Relaxed crystal structures

K3EuV2O8 (P21/m), relaxed in r2SCAN:
{"group": "P2_1/m", "cell": {"a": 7.498, "b": 5.94, "c": 9.831, "beta": 90.68}, "sites": [["K", "2e", 0.0027, 0.25, 0.192], ["K", "2e", 0.313, 0.25, 0.9198], ["K", "2e", 0.8638, 0.25, 0.5825], ["Eu", "2e", 0.5082, 0.25, 0.2874], ["V", "2e", 0.312, 0.25, 0.5753], ["V", "2e", 0.7405, 0.25, 0.9097], ["O", "2e", 0.2031, 0.25, 0.4222], ["O", "2e", 0.5296, 0.25, 0.5327], ["O", "2e", 0.6669, 0.25, 0.0747], ["O", "2e", 0.9635, 0.25, 0.9071], ["O", "4f", 0.2607, 0.0138, 0.6684], ["O", "4f", 0.3375, 0.5128, 0.1725]]}

K3V3O8 (P-3m1), relaxed in r2SCAN:
{"group": "P-3m1", "cell": {"a": 5.627, "c": 7.369}, "sites": [["K", "1a", 0, 0, 0], ["K", "2d", "1/3", "2/3", 0.3154], ["V", "1b", 0, 0, 0.5], ["V", "2d", "1/3", "2/3", 0.7422], ["O", "2d", "1/3", "2/3", 0.9655], ["O", "6i", 0.1662, 0.8338, 0.6593]]}

V5O9 (P-1), relaxed in r2SCAN:
{"group": "P-1", "cell": {"a": 5.484, "b": 6.984, "c": 8.365, "alpha": 69.44, "beta": 74.99, "gamma": 70.58}, "sites": [["V", "1a", 0, 0, 0], ["V", "1c", 0, 0.5, 0], ["V", "2i", 0.2767, 0.1786, 0.5766], ["V", "2i", 0.28, 0.677, 0.5785], ["V", "2i", 0.3425, 0.666, 0.2016], ["V", "2i", 0.3501, 0.157, 0.205], ["O", "2i", 0.0274, 0.6863, 0.7593], ["O", "2i", 0.0591, 0.7049, 0.419], ["O", "2i", 0.0894, 0.6921, 0.0788], ["O", "2i", 0.2581, 0.9653, 0.1393], ["O", "2i", 0.2853, 0.9918, 0.7999], ["O", "2i", 0.3119, 0.9695, 0.4599], ["O", "2i", 0.375, 0.3479, 0.978], ["O", "2i", 0.4068, 0.3507, 0.3234], ["O", "2i", 0.4197, 0.3655, 0.6337]]}

V4O9 (Pnma), relaxed in r2SCAN:
{"group": "Pnma", "cell": {"a": 17.657, "b": 3.623, "c": 9.386}, "sites": [["V", "4c", 0.0069, 0.25, 0.2285], ["V", "4c", 0.185, 0.25, 0.045], ["V", "4c", 0.334, 0.25, 0.2947], ["V", "4c", 0.4196, 0.25, 0.9592], ["O", "4c", 0.051, 0.25, 0.4509], ["O", "4c", 0.108, 0.25, 0.1417], ["O", "4c", 0.1568, 0.25, 0.8434], ["O", "4c", 0.2603, 0.25, 0.1846], ["O", "4c", 0.2986, 0.25, 0.4889], ["O", "4c", 0.3331, 0.25, 0.9162], ["O", "4c", 0.4116, 0.25, 0.1585], ["O", "4c", 0.4546, 0.25, 0.4104], ["O", "4c", 0.4757, 0.25, 0.775]]}

K2V3O8 (P4bm), relaxed in r2SCAN:
{"group": "P4bm", "cell": {"a": 8.857, "c": 5.284}, "sites": [["K", "4c", 0.1687, 0.6687, 0], ["V", "2a", 0, 0, 0.4589], ["V", "4c", 0.3657, 0.8657, 0.4686], ["O", "2a", 0, 0, 0.7612], ["O", "2b", 0.5, 0, 0.3469], ["O", "4c", 0.3689, 0.8689, 0.7777], ["O", "8d", 0.0862, 0.1917, 0.353]]}
